Computed properties of Y3CuGa2Al3 (P-62m)

The starting structure is a guess, made by putting other elements into another crystal's structure, and relaxing or resizing it with learned potentials.

Method
Our DFT code relaxed the cell in r2SCAN, with our DFT code's soft PAW datasets, plane waves to 500 eV, Gaussian smearing of 0.1 eV. A copy was also relaxed with PBEsol (our DFT code) and the machine-learned potential MACE-MPA-0.

Computing times, on virtual CPUs of a shared AMD EPYC server
Method | k-points | One run
r2SCAN (our DFT code) | 6×6×8 | 74 s on 1 CPU
r2SCAN (GPAW) | 6×6×8 | not given
PBEsol (our DFT code) | 6×6×8 | 48 s on 1 CPU
r2SCAN+rVV10 (our DFT code) | 6×6×8 | 44 s on 1 CPU
HSE06 (our DFT code) | 6×6×8 | 61 s on 8 CPUs
HSEsol (our DFT code) | 6×6×8 | 72 s on 8 CPUs
MACE-MPA-0 | n/a | under 1 s on 1 CPU
One run is the wall time to compute the 9-atom cell from scratch, at fixed geometry with those k-points, plus any analysis of its bands, orbitals and charges, which differs between methods.

The density of states is a broadened average over interpolated bands, and can be 20% or more from the value at the Fermi level itself.

Structure
Hexagonal, P-62m (No. 189), with a = 6.947 Å, c = 4.252 Å
Al 3g (0, 0.7657, 1/2)
Cu 1a (0, 0, 0)
Ga 2d (1/3, 2/3, 1/2)
Y 3f (0, 0.4108, 0)

Stability
At 0 K, PBEsol finds no imaginary vibration at the zone centre.

Properties
Property | r2SCAN | PBEsol | MACE-MPA-0
Formation energy (eV/atom) | −0.679 | −0.640 | −0.603
Volume per atom (Å³) | 19.75 | 19.28 | 20.06
Bulk modulus (GPa) | n/a | 87 | 77
Density of states at E_F (states/eV per atom) | 0.42 | 0.44 | n/a
Shear modulus (GPa) | n/a | 60 | 48
Debye temperature from elasticity (K) | n/a | 414 | 375
Highest phonon at Γ (cm⁻¹) | n/a | 303 | 254

It has no band gap in r2SCAN. It has none in HSE06 or HSEsol either.